Relaxed structures from a DFT study of Sn on Ga's site near the interface of amorphous HfO2 on amorphous InGaZnO4

They can include metastable forms and reference structures, such as a clean host or a free molecule. Learned potentials proposed many of the starting structures, and made any amorphous part.

A periodic cell (Ga19Hf40In20O160SnZn20, net moment 1 μB), relaxed in r2SCAN:
260
Lattice="11 0 0 0 11 0 0 0 26.3517" pbc="T T T"
O 7.837 1.063 0.065
O 6.007 8.408 0.112
In 1.681 9.322 0.24
O 4.335 5.718 0.426
O 5.14 0.096 0.459
Ga 0.808 4.346 0.715
O 3.398 8.278 0.664
In 9.505 2.158 0.916
O 10.308 5.592 0.876
Zn 5.186 2.033 1.008
O 0.183 7.954 1.124
O 7.588 9.787 1.533
Zn 6.953 7.538 1.612
O 7.141 5.454 1.714
In 4.794 9.582 1.821
In 1.833 1.05 1.907
In 9.652 9.556 1.89
O 0.695 10.297 1.85
O 0.682 2.841 1.971
O 1.8 5.373 1.968
Zn 7.23 0.605 2.076
O 3.605 2.163 2.192
In 3.608 6.605 2.204
Ga 8.954 5.534 2.264
O 8.759 7.48 2.324
O 6.577 2.425 2.359
Ga 0.628 6.777 2.488
O 9.223 0.855 2.662
O 9.179 3.674 2.665
O 5.321 7.766 2.785
O 3.153 10.464 2.829
Zn 2.899 3.791 2.872
Zn 6.178 4.215 2.931
O 1.966 7.833 3.133
O 4.472 4.885 3.43
O 5.804 10.864 3.398
Ga 1.571 9.62 3.58
Zn 4.193 0.954 3.717
O 10.433 5.944 3.651
Zn 8.102 2.448 3.848
In 0.054 3.839 3.805
O 10.312 9.294 3.955
O 1.169 0.633 4.096
O 7.67 6 4.54
In 10.157 0.373 4.638
O 1.953 4.013 4.566
In 9.12 7.605 4.584
In 5.773 7.19 4.738
Ga 6.794 10.394 4.85
O 6.753 3.305 5.028
O 3.641 6.795 4.959
O 7.274 8.671 5.003
O 8.133 0.709 5.217
O 10.197 2.648 5.256
O 3.706 1.756 5.394
O 2.023 9.444 5.427
In 3.658 4.76 5.51
Ga 7.28 4.829 5.915
In 1.97 0.65 6.074
Zn 5.397 2.203 6.081
Ga 2.95 8.013 6.093
O 5.924 0.132 6.317
O 5.63 5.604 6.291
O 9.884 7.521 6.568
O 10.94 10.717 6.568
O 4.713 8.508 6.661
Zn 0.342 8.79 6.858
Ga 10.642 3.117 6.991
Ga 7.735 1.053 7.059
O 8.317 4.936 7.445
Ga 4.791 10.183 7.413
O 3.266 4.396 7.523
O 1.834 7.486 7.462
O 0.985 1.931 7.628
O 0.028 4.824 7.557
Zn 5.511 7 7.639
O 6.476 2.294 7.7
O 3.051 10.733 7.695
O 9.2 2.211 7.802
Ga 9.707 6.17 7.783
Zn 1.763 5.588 8.014
O 8.406 10.663 8.054
In 10.351 0.429 8.489
O 7.147 7.299 8.626
In 7.84 3.493 8.964
O 5.649 10.412 9.012
Zn 2.15 2.097 9.102
O 4.5 6.343 9.142
In 7.419 9.232 9.146
O 0.489 9.551 9.07
Ga 4.229 4.396 9.165
Ga 2.332 9.888 9.201
Zn 5.589 1.351 9.419
O 4.003 2.529 9.502
O 10.087 6.783 9.549
O 3.673 8.791 9.815
O 6.06 4.396 9.933
O 2.427 5.263 9.996
O 7.21 1.935 10.3
O 2.343 0.295 10.366
In 6.254 6.495 10.412
Ga 3.188 7.011 10.371
O 10.112 1.036 10.486
O 8.936 9.413 10.63
O 8.937 4.047 10.743
Sn 10.787 8.478 10.69
O 1.465 2.581 10.906
Ga 4.754 9.761 11.025
Ga 9.6 5.813 11.111
O 1.649 7.79 11.126
O 6.298 8.684 11.114
In 8.279 0.518 11.333
O 5.195 0.485 11.418
Zn 0.755 0.672 11.468
Ga 1.795 4.264 11.489
In 3.551 1.721 11.578
Zn 6.923 3.332 11.711
O 7.867 6.303 11.659
O 4.483 6.64 11.833
O 0.135 5.019 11.924
O 3.598 3.823 11.974
O 10.06 7.415 12.278
In 9.93 3.07 12.373
O 0.456 9.776 12.373
In 8.122 8.434 12.451
O 3.732 9.207 12.672
Ga 4.485 5.103 12.836
O 8.058 2.073 12.899
Ga 1.875 8.569 12.881
O 6.17 4.391 13.147
O 8.272 10.461 13.136
O 0.014 1.469 13.194
Zn 5.218 7.974 13.313
O 2.946 0.932 13.418
O 1.5 3.823 13.569
Zn 7.697 5.749 13.621
O 1.913 6.791 13.63
Zn 10.309 10.635 13.742
O 9.485 4.566 13.89
O 6.97 7.566 13.877
Hf 0.455 5.435 14.091
Zn 3.493 10.29 14.36
Hf 1.645 2.01 14.473
O 4.258 5.531 14.644
Hf 7.69 0.976 14.708
O 1.934 8.951 14.845
O 5.881 2.27 15.131
O 4.617 8.265 15.194
O 9.366 0.022 15.382
Hf 5.667 4.239 15.371
Hf 2.985 7.093 15.41
O 7.354 5.2 15.539
O 0.984 0.38 15.685
O 10.335 6.036 15.739
O 8.677 2.416 15.781
O 3.105 2.669 15.809
O 0.339 2.907 15.814
O 6.46 10.801 15.755
O 1.757 5.447 15.93
Hf 9.169 4.371 16.112
O 3.916 10.651 16.185
Hf 4.682 1.397 16.57
Hf 10.306 1.317 16.678
Hf 5.689 9.164 16.707
Hf 1.111 9.659 16.793
O 7.354 8.084 16.989
O 2.214 7.795 17.168
O 10.632 8.204 17.153
O 5.417 4.31 17.317
Hf 1.844 3.458 17.361
Hf 0.519 6.373 17.439
O 10.815 4.326 17.601
O 4.88 7.414 17.772
O 8.266 4.762 17.874
O 10.454 10.6 17.856
O 5.899 1.511 18.107
Hf 6.643 6.197 18.13
Hf 8.912 8.776 18.174
O 1.032 1.905 18.32
O 9.327 2.006 18.338
O 3.483 2.37 18.27
O 2.256 10.242 18.266
O 2.048 5.182 18.573
O 5.124 9.879 18.603
O 7.921 10.453 18.633
Hf 3.48 8.513 19.017
Hf 5.211 3.286 19.195
O 8.005 7.227 19.233
Hf 9.742 3.842 19.283
O 10.519 6.13 19.292
Hf 2.509 0.868 19.613
Hf 9.56 0.464 19.662
O 5.724 5.387 19.676
O 1.596 7.811 19.72
Hf 6.247 0.237 19.808
O 9.901 8.896 19.996
O 6.812 2.598 20.216
O 4.514 1.295 20.364
Hf 1.316 5.795 20.383
O 0.448 0.214 20.541
O 8.532 4.832 20.487
O 2.929 9.983 20.59
O 0.373 4.03 20.652
O 4.203 7.64 20.66
O 9.611 2.262 20.794
O 4.116 3.859 20.797
Hf 9.193 6.722 20.902
O 8.037 0.213 20.988
Hf 0.709 9.165 21.05
O 2.209 2.019 21.305
O 5.933 9.922 21.485
Hf 4.607 5.753 21.597
Hf 7.54 3.59 21.796
O 0.088 7.013 21.76
Hf 0.327 2.262 21.866
O 7.875 7.836 21.897
O 2.487 5.953 21.985
Hf 4.075 2.352 22.31
O 6.441 5.23 22.27
Hf 4.107 9.247 22.257
Hf 7.845 9.791 22.433
O 2.012 8.708 22.588
O 10.041 9.577 22.557
O 3.971 0.246 22.831
O 8.867 5.558 22.835
O 6.106 2.463 22.886
O 5.022 7.399 23.09
O 4.082 4.307 23.209
O 8.668 2.869 23.327
O 0.557 0.826 23.429
O 0.36 3.418 23.504
Hf 1.468 6.981 23.46
Hf 7.19 6.719 23.564
O 8.467 0.087 24.041
O 7.185 8.757 24.132
O 3.199 2.132 24.278
Hf 9.62 4.431 24.386
Hf 10.356 10.423 24.384
O 3.904 9.283 24.499
O 6.072 0.315 24.559
Hf 7.231 2.024 24.614
O 0.034 6.029 24.596
O 2.894 6.358 24.702
Hf 4.072 0.257 24.866
O 5.838 5.843 24.882
O 0.565 8.628 24.884
Hf 1.147 2.071 24.987
Hf 3.938 4.359 25.175
O 8.448 6.351 25.233
Hf 4.533 7.433 25.315
O 8.156 3.638 25.648
O 5.499 3.062 25.726
Hf 7.224 10.032 25.794
O 10.753 0.803 25.91
O 10.682 3.333 25.915
Hf 10.105 7.279 25.88
O 9.256 9.245 25.911
O 2.195 3.699 26
O 2.332 0.393 26.105
Zn 6.771 4.858 26.278

A periodic cell (Ga19Hf40In20O160SnZn20, charge +1), relaxed in r2SCAN:
260
Lattice="11 0 0 0 11 0 0 0 26.3517" pbc="T T T"
O 7.814 1.069 0.061
O 6.004 8.427 0.134
In 1.678 9.346 0.233
O 5.133 0.111 0.466
O 4.323 5.75 0.459
Ga 0.831 4.368 0.726
O 3.391 8.303 0.693
In 9.476 2.207 0.887
O 10.343 5.643 0.933
Zn 5.191 2.047 1.003
O 0.178 8.002 1.124
O 7.602 9.803 1.546
O 7.157 5.501 1.735
Zn 6.968 7.594 1.65
In 4.792 9.602 1.831
In 1.851 1.077 1.906
In 9.668 9.595 1.895
O 0.71 10.329 1.864
O 0.71 2.87 1.984
O 1.81 5.386 2.002
Zn 7.236 0.629 2.061
O 3.624 2.188 2.204
In 3.608 6.633 2.245
O 6.591 2.461 2.344
Ga 8.963 5.574 2.31
O 8.777 7.519 2.362
Ga 0.618 6.796 2.471
O 9.228 0.905 2.653
O 9.199 3.714 2.672
O 5.327 7.796 2.819
Zn 2.915 3.81 2.903
Zn 6.16 4.244 2.887
O 3.17 10.49 2.852
O 1.953 7.849 3.144
O 5.828 10.9 3.394
O 4.484 4.901 3.467
Ga 1.585 9.642 3.58
Zn 4.216 0.986 3.721
O 10.45 5.98 3.685
Zn 8.113 2.483 3.819
In 0.084 3.882 3.797
O 10.328 9.344 3.97
O 1.207 0.669 4.104
In 10.197 0.433 4.624
O 1.974 4.024 4.606
O 7.692 6.043 4.561
In 9.145 7.65 4.603
In 5.792 7.215 4.769
Ga 6.838 10.426 4.828
O 6.793 3.32 5.032
O 3.655 6.811 4.969
O 7.296 8.702 5.02
O 8.179 0.732 5.212
O 10.239 2.693 5.252
O 3.749 1.799 5.406
O 2.052 9.465 5.43
In 3.659 4.787 5.559
Ga 7.306 4.848 5.912
In 2.021 0.67 6.07
Zn 5.457 2.21 6.074
Ga 2.981 8.036 6.103
O 5.964 0.157 6.29
O 5.65 5.608 6.305
O 9.912 7.578 6.594
O 10.986 10.77 6.557
O 4.763 8.487 6.671
Zn 0.391 8.842 6.831
Ga 7.811 1.078 7.049
Ga 10.701 3.171 6.974
O 8.386 4.946 7.413
Ga 4.864 10.18 7.385
O 1.866 7.535 7.474
O 1.042 1.974 7.6
O 3.299 4.478 7.594
O 0.086 4.87 7.565
O 6.554 2.314 7.683
Zn 5.522 6.97 7.69
O 3.128 10.733 7.67
O 9.27 2.242 7.783
Ga 9.754 6.197 7.774
Zn 1.803 5.665 8.105
O 8.486 10.699 8.058
In 10.429 0.497 8.476
O 7.227 7.255 8.59
Zn 2.224 2.187 9.047
In 7.916 3.525 8.951
O 0.595 9.619 9.014
O 5.757 10.403 8.953
In 7.501 9.202 9.06
O 4.573 6.356 9.242
Ga 2.453 9.924 9.211
Ga 4.283 4.431 9.258
Zn 5.674 1.351 9.368
O 4.09 2.544 9.417
O 10.207 6.816 9.553
O 3.757 8.826 9.873
O 6.17 4.412 9.965
O 2.417 5.39 10.072
O 2.377 0.358 10.316
O 7.307 1.957 10.265
In 6.38 6.506 10.447
O 10.163 1.074 10.483
Ga 3.264 7.088 10.51
O 9.116 4.092 10.617
Sn 10.856 8.561 10.571
O 9.014 9.422 10.563
O 1.538 2.635 10.839
O 6.482 8.685 11.006
Ga 9.781 5.803 11.113
Ga 4.928 9.767 11.078
O 1.674 7.87 11.213
In 8.322 0.501 11.284
O 5.296 0.559 11.294
Zn 0.831 0.709 11.462
In 3.609 1.73 11.506
Ga 1.882 4.275 11.525
Zn 6.855 3.258 11.702
O 3.791 3.862 11.738
O 8.075 6.352 11.651
O 4.593 6.66 11.884
O 0.181 4.931 12.052
In 9.926 3.038 12.268
O 10.278 7.539 12.307
O 0.365 9.861 12.335
In 8.225 8.448 12.425
O 4.202 9.268 12.706
Ga 4.557 5.081 12.806
O 8.084 2.061 12.863
Ga 1.101 8.195 13.027
O 6.249 4.402 13.135
O 8.255 10.472 13.09
O 0.077 1.531 13.157
O 2.991 0.901 13.324
Zn 5.38 7.976 13.423
O 1.841 3.701 13.479
Zn 7.795 5.708 13.614
O 1.721 6.545 13.712
Zn 10.325 10.748 13.73
O 9.485 4.486 13.918
O 7.141 7.539 13.881
Zn 3.378 10.136 14.174
Hf 0.508 4.997 14.29
Hf 1.753 1.93 14.47
O 4.203 5.406 14.602
Hf 7.707 0.981 14.675
O 1.798 8.829 14.715
O 5.926 2.264 15.04
O 4.609 8.035 15.249
O 9.363 0.057 15.355
Hf 5.644 4.214 15.389
Hf 2.909 6.996 15.356
O 7.32 5.199 15.548
O 0.958 0.354 15.619
O 0.371 3.05 15.607
O 6.394 10.819 15.742
O 8.675 2.422 15.789
O 10.37 5.952 15.791
O 3.172 2.509 15.891
O 1.828 5.319 16.042
O 3.84 10.47 16.036
Hf 9.097 4.379 16.155
Hf 4.787 1.169 16.36
Hf 10.342 1.373 16.676
Hf 5.613 9.068 16.707
Hf 1.071 9.644 16.776
O 7.314 8.064 16.978
O 2.176 7.773 17.104
O 10.602 8.181 17.171
O 5.386 4.367 17.328
Hf 1.869 3.486 17.384
Hf 0.501 6.354 17.492
O 10.8 4.242 17.629
O 10.411 10.604 17.783
O 8.223 4.743 17.925
O 4.87 7.417 17.858
O 5.688 1.511 18.042
O 0.983 1.825 18.104
Hf 6.602 6.189 18.172
Hf 8.869 8.774 18.16
O 2.214 10.234 18.242
O 9.309 1.987 18.334
O 3.284 2.58 18.534
O 2.007 5.22 18.624
O 5.06 9.893 18.552
O 7.864 10.456 18.604
Hf 3.434 8.512 19.04
Hf 5.12 3.295 19.173
O 7.991 7.229 19.242
Hf 9.697 3.822 19.308
O 10.47 6.108 19.309
Hf 9.511 0.428 19.643
Hf 2.452 0.884 19.595
O 5.699 5.379 19.716
O 1.544 7.807 19.699
Hf 6.182 0.24 19.797
O 9.873 8.992 19.965
O 6.748 2.525 20.146
O 4.454 1.263 20.363
Hf 1.27 5.793 20.423
O 0.428 0.245 20.503
O 0.344 4.005 20.649
O 8.509 4.811 20.554
O 2.882 9.98 20.579
O 4.154 7.641 20.685
O 9.563 2.236 20.793
O 4.146 3.853 20.86
Hf 9.153 6.712 20.938
O 7.985 0.212 20.969
Hf 0.685 9.18 21.038
O 2.165 2.019 21.305
O 5.888 9.929 21.461
Hf 4.587 5.75 21.642
Hf 7.431 3.526 21.746
O 0.06 7.047 21.754
Hf 0.282 2.241 21.862
O 7.821 7.858 21.88
O 2.455 5.95 22.013
Hf 4.02 2.338 22.317
O 6.438 5.216 22.3
Hf 4.073 9.244 22.262
Hf 7.809 9.809 22.425
O 10.011 9.599 22.546
O 1.985 8.72 22.585
O 3.939 0.233 22.836
O 6.05 2.42 22.869
O 8.889 5.684 22.881
O 5.013 7.407 23.108
O 4.061 4.315 23.249
O 8.583 2.933 23.303
O 0.538 0.831 23.431
O 0.303 3.415 23.499
Hf 1.45 7.002 23.483
Hf 7.173 6.74 23.571
O 8.448 0.11 24.031
O 7.181 8.766 24.139
O 3.154 2.114 24.269
Hf 9.609 4.439 24.362
Hf 10.33 10.439 24.378
O 3.871 9.287 24.52
O 6.054 0.307 24.555
Hf 7.18 2.039 24.621
O 0.017 6.042 24.614
O 2.877 6.393 24.725
Hf 4.054 0.264 24.869
O 5.822 5.851 24.904
O 0.549 8.643 24.885
Hf 1.13 2.093 24.987
Hf 3.962 4.381 25.209
O 8.415 6.347 25.298
Hf 4.517 7.451 25.347
O 5.486 3.028 25.694
O 8.174 3.623 25.673
Hf 7.217 10.044 25.797
O 10.725 0.839 25.904
O 10.689 3.389 25.925
Hf 10.093 7.295 25.894
O 9.245 9.261 25.91
O 2.208 3.708 26.006
O 2.317 0.412 26.12
Zn 6.903 4.98 26.259

A periodic cell (Ga19Hf40In20O160SnZn20, charge +1), relaxed in r2SCAN:
260
Lattice="11 0 0 0 11 0 0 0 26.3517" pbc="T T T"
O 7.906 1.062 0.085
O 6.064 8.399 0.101
In 1.725 9.308 0.24
O 4.391 5.709 0.427
O 5.21 0.078 0.476
Ga 0.846 4.332 0.705
O 3.45 8.272 0.664
In 9.593 2.102 0.94
O 10.357 5.582 0.868
Zn 5.242 2.012 0.995
O 0.212 7.943 1.129
O 7.649 9.762 1.53
Zn 7.011 7.518 1.58
O 7.203 5.433 1.669
In 4.849 9.564 1.827
In 1.893 1.028 1.901
In 9.7 9.511 1.898
O 0.746 10.274 1.87
O 0.736 2.823 1.976
O 1.846 5.362 1.956
Zn 7.281 0.578 2.08
O 3.657 2.151 2.188
In 3.646 6.604 2.181
Ga 9.007 5.505 2.252
O 6.587 2.383 2.425
O 8.79 7.442 2.359
Ga 0.668 6.758 2.484
O 9.259 0.831 2.689
O 9.216 3.647 2.667
Zn 2.931 3.784 2.832
Zn 6.202 4.205 2.815
O 5.38 7.734 2.763
O 3.209 10.459 2.834
O 2.008 7.813 3.134
O 4.532 4.863 3.413
O 5.862 10.823 3.416
Ga 1.63 9.607 3.567
Zn 4.276 0.956 3.704
O 10.486 5.913 3.652
In 0.095 3.809 3.804
Zn 8.123 2.443 3.872
O 10.34 9.254 3.969
O 1.192 0.628 4.093
O 2.002 4.008 4.543
In 10.181 0.337 4.632
O 7.729 5.938 4.57
In 9.163 7.56 4.6
In 5.849 7.127 4.694
O 3.723 6.792 4.931
Ga 6.83 10.35 4.881
O 7.308 8.622 5.026
O 6.824 3.232 5.136
O 8.169 0.66 5.249
O 10.214 2.632 5.252
O 3.757 1.744 5.386
O 2.09 9.449 5.405
In 3.719 4.75 5.453
In 2.012 0.635 6.041
Ga 7.321 4.787 5.962
Zn 5.427 2.173 6.122
Ga 3.009 8.011 6.051
O 5.95 0.107 6.34
O 5.673 5.588 6.293
O 10.975 10.654 6.543
O 9.905 7.46 6.601
O 4.73 8.527 6.678
Zn 0.37 8.731 6.852
Ga 10.65 3.079 6.99
Ga 7.726 1.031 7.078
O 3.318 4.341 7.446
O 1.867 7.433 7.376
Ga 4.795 10.19 7.446
O 8.321 4.906 7.521
O 1.011 1.898 7.575
O 0.039 4.781 7.566
Zn 5.57 7.027 7.598
O 3.054 10.753 7.698
O 9.209 2.181 7.806
O 6.474 2.256 7.775
Ga 9.718 6.128 7.836
Zn 1.797 5.545 7.892
O 8.396 10.62 8.045
In 10.357 0.354 8.423
O 7.152 7.334 8.649
Zn 2.192 2.055 9.042
In 7.886 3.438 9.038
O 0.485 9.463 9.027
Ga 4.299 4.413 9.053
O 4.513 6.352 9.07
O 5.633 10.443 9.053
In 7.394 9.261 9.204
Ga 2.303 9.893 9.193
Zn 5.58 1.383 9.518
O 3.997 2.608 9.575
O 10.045 6.691 9.624
O 3.665 8.815 9.781
O 6.079 4.401 9.88
O 2.433 5.287 9.858
O 2.325 0.321 10.32
Ga 3.191 7.029 10.286
O 10.148 0.931 10.38
O 7.242 1.896 10.372
In 6.234 6.495 10.392
Sn 10.768 8.419 10.678
O 8.926 9.374 10.667
O 1.424 2.612 10.785
O 8.885 3.999 10.918
Ga 4.722 9.823 11.003
O 1.637 7.729 11.056
O 6.271 8.744 11.143
Ga 1.666 4.338 11.233
Ga 9.523 5.768 11.249
In 8.412 0.539 11.39
O 5.083 0.567 11.425
Zn 0.748 0.698 11.428
In 3.443 1.837 11.611
O 7.774 6.326 11.714
O 4.454 6.634 11.749
Zn 6.952 3.334 11.78
O 0.142 4.96 12.021
O 0.458 9.72 12.246
O 3.161 3.904 12.288
O 10.039 7.374 12.302
In 8.091 8.409 12.483
O 3.705 9.219 12.625
In 9.911 3.126 12.733
Ga 4.332 5.149 12.821
Ga 1.866 8.546 12.818
O 8.022 2.026 12.962
O 0.001 1.399 13.134
O 5.967 4.33 13.121
O 8.371 10.439 13.204
Zn 5.149 8.005 13.287
O 2.904 0.982 13.399
O 1.908 6.764 13.546
Zn 7.406 5.754 13.692
Zn 10.307 10.531 13.688
O 9.252 4.795 13.854
O 6.873 7.641 13.929
Hf 0.359 5.535 14.149
O 0.783 3.62 14.222
Zn 3.623 10.31 14.345
O 4.241 5.743 14.596
Hf 7.407 1.011 14.722
Hf 1.552 1.745 14.654
O 1.88 8.924 14.767
O 4.522 8.503 15.201
O 0.265 0.004 15.282
O 5.87 2.316 15.265
Hf 2.927 7.21 15.357
Hf 5.268 4.203 15.493
O 5.754 10.84 15.533
O 8.768 2.498 15.551
O 7.062 5.161 15.602
O 3.329 2.972 15.812
O 10.195 6.109 15.754
O 8.541 10.919 15.837
O 2.884 0.227 15.937
O 1.686 5.643 15.871
Hf 8.953 4.482 16.061
O 0.763 2.075 16.479
Hf 9.931 1.129 16.628
Hf 4.523 1.316 16.564
Hf 5.83 9.031 16.7
Hf 1.2 9.771 16.733
O 7.494 8.032 16.946
O 10.716 8.266 17.145
O 2.295 7.934 17.173
O 10.804 4.266 17.375
O 5.292 4.362 17.434
Hf 0.499 6.393 17.398
Hf 1.858 3.395 17.545
O 4.992 7.43 17.717
O 8.234 4.737 17.878
O 10.503 10.637 17.889
O 5.868 1.512 18.055
Hf 6.687 6.14 18.151
Hf 8.988 8.787 18.181
O 9.329 1.981 18.343
O 3.433 2.209 18.26
O 2.228 10.361 18.323
O 5.066 9.97 18.368
O 2.014 5.228 18.544
O 7.925 10.43 18.649
Hf 3.48 8.586 18.998
O 1.057 2.401 19.092
Hf 5.223 3.233 19.209
Hf 9.964 3.784 19.244
O 10.554 6.077 19.237
O 8.076 7.214 19.227
Hf 9.641 0.448 19.72
Hf 2.526 0.912 19.746
O 5.798 5.354 19.72
O 1.616 7.853 19.713
Hf 6.319 0.291 19.783
O 9.939 8.992 19.993
O 6.832 2.519 20.204
O 4.548 1.304 20.381
O 8.625 4.732 20.405
Hf 1.374 5.856 20.388
O 0.51 0.207 20.619
O 4.246 7.624 20.585
O 3.022 9.975 20.595
O 9.687 2.264 20.775
O 4.126 3.843 20.789
O 0.344 4.198 20.862
Hf 9.235 6.612 20.885
O 8.088 0.235 21.006
Hf 0.734 9.161 21.075
O 5.994 9.898 21.394
O 2.3 1.987 21.512
Hf 4.68 5.744 21.575
O 0.124 7.046 21.73
Hf 7.649 3.544 21.753
Hf 0.399 2.33 21.874
O 7.959 7.795 21.88
O 2.559 5.972 21.98
O 6.522 5.187 22.248
Hf 4.182 9.235 22.233
Hf 4.163 2.355 22.353
Hf 7.909 9.751 22.402
O 2.076 8.707 22.588
O 10.079 9.563 22.572
O 4.077 0.225 22.843
O 8.928 5.503 22.789
O 6.219 2.452 22.894
O 5.091 7.376 23.04
O 4.159 4.298 23.215
O 8.801 2.824 23.276
O 0.572 0.843 23.451
Hf 7.245 6.691 23.535
Hf 1.537 6.978 23.455
O 0.464 3.425 23.555
O 8.514 0.082 24.04
O 7.221 8.754 24.099
O 3.294 2.116 24.326
Hf 9.702 4.406 24.353
Hf 10.407 10.423 24.387
O 3.977 9.255 24.487
O 6.135 0.319 24.584
Hf 7.353 1.987 24.576
O 0.095 6.023 24.576
O 2.951 6.355 24.703
Hf 4.143 0.228 24.873
O 5.89 5.847 24.868
O 0.62 8.623 24.884
Hf 1.213 2.051 24.999
Hf 3.991 4.343 25.182
O 8.513 6.355 25.188
Hf 4.593 7.423 25.303
O 8.205 3.639 25.562
O 5.562 3.088 25.765
Hf 7.282 10.017 25.785
O 10.831 0.769 25.947
O 10.72 3.301 25.928
Hf 10.16 7.268 25.854
O 9.303 9.227 25.901
O 2.244 3.692 26.011
O 2.4 0.359 26.118
Zn 6.819 4.817 26.233
